Relaxed crystal structures

In5SnAs3Te (P1), relaxed in r2SCAN+rVV10:
{"group": "P1", "cell": {"a": 6.286, "b": 7.72, "c": 7.673, "alpha": 80.03, "beta": 65.8, "gamma": 65.83}, "sites": [["In", "1a", 0, 0, 0], ["In", "1a", 0.1485, 0.4381, 0.2195], ["In", "1a", 0.3928, 0.8131, 0.3977], ["In", "1a", 0.5544, 0.2117, 0.583], ["In", "1a", 0.7924, 0.644, 0.7906], ["Sn", "1a", 0.031, 0.1189, 0.3035], ["As", "1a", 0.2283, 0.5283, 0.5002], ["As", "1a", 0.4274, 0.9111, 0.6978], ["As", "1a", 0.829, 0.7223, 0.0961], ["Te", "1a", 0.6251, 0.3272, 0.8932]]}

In5GeSb3Te (P1), relaxed in r2SCAN+rVV10:
{"group": "P1", "cell": {"a": 6.458, "b": 7.91, "c": 7.911, "alpha": 80.35, "beta": 65.9, "gamma": 65.96}, "sites": [["In", "1a", 0, 0, 0], ["In", "1a", 0.1605, 0.3905, 0.1942], ["In", "1a", 0.3659, 0.8176, 0.3702], ["In", "1a", 0.6153, 0.1891, 0.5519], ["In", "1a", 0.7917, 0.6111, 0.772], ["Ge", "1a", 0.0411, 0.1013, 0.2783], ["Sb", "1a", 0.2459, 0.4988, 0.4744], ["Sb", "1a", 0.429, 0.9045, 0.6756], ["Sb", "1a", 0.834, 0.7044, 0.0803], ["Te", "1a", 0.6346, 0.2998, 0.8797]]}

In5PbSb3Te (P1), relaxed in r2SCAN+rVV10:
{"group": "P1", "cell": {"a": 6.586, "b": 8.075, "c": 8.06, "alpha": 80.25, "beta": 65.84, "gamma": 65.89}, "sites": [["In", "1a", 0, 0, 0], ["In", "1a", 0.1862, 0.4085, 0.2006], ["In", "1a", 0.404, 0.8007, 0.3896], ["In", "1a", 0.6002, 0.1956, 0.5796], ["In", "1a", 0.801, 0.6152, 0.7857], ["Pb", "1a", 0.0571, 0.1019, 0.2925], ["Sb", "1a", 0.2511, 0.5046, 0.4931], ["Sb", "1a", 0.4396, 0.9029, 0.6934], ["Sb", "1a", 0.8494, 0.7031, 0.0882], ["Te", "1a", 0.6454, 0.3084, 0.888]]}

Ga5SnSb3Te (P1), relaxed in r2SCAN+rVV10:
{"group": "P1", "cell": {"a": 6.135, "b": 7.518, "c": 7.511, "alpha": 80.27, "beta": 65.83, "gamma": 65.9}, "sites": [["Ga", "1a", 0, 0, 0], ["Ga", "1a", 0.1808, 0.4051, 0.2017], ["Ga", "1a", 0.3924, 0.8085, 0.3878], ["Ga", "1a", 0.6, 0.1983, 0.5778], ["Ga", "1a", 0.7975, 0.6152, 0.7867], ["Sn", "1a", 0.049, 0.1041, 0.2909], ["Sb", "1a", 0.2483, 0.5063, 0.4914], ["Sb", "1a", 0.4378, 0.9049, 0.6909], ["Sb", "1a", 0.8447, 0.7044, 0.0904], ["Te", "1a", 0.6422, 0.3072, 0.8893]]}

Ga5GeAs3Te (P1), relaxed in r2SCAN+rVV10:
{"group": "P1", "cell": {"a": 5.761, "b": 7.059, "c": 7.051, "alpha": 80.29, "beta": 65.86, "gamma": 65.87}, "sites": [["Ga", "1a", 0, 0, 0], ["Ga", "1a", 0.1294, 0.424, 0.2132], ["Ga", "1a", 0.3664, 0.8245, 0.3852], ["Ga", "1a", 0.5675, 0.2089, 0.5604], ["Ga", "1a", 0.7853, 0.6424, 0.7802], ["Ge", "1a", 0.0221, 0.1162, 0.2921], ["As", "1a", 0.2224, 0.5244, 0.4848], ["As", "1a", 0.4201, 0.9146, 0.6848], ["As", "1a", 0.8177, 0.7234, 0.0902], ["Te", "1a", 0.618, 0.3213, 0.8865]]}
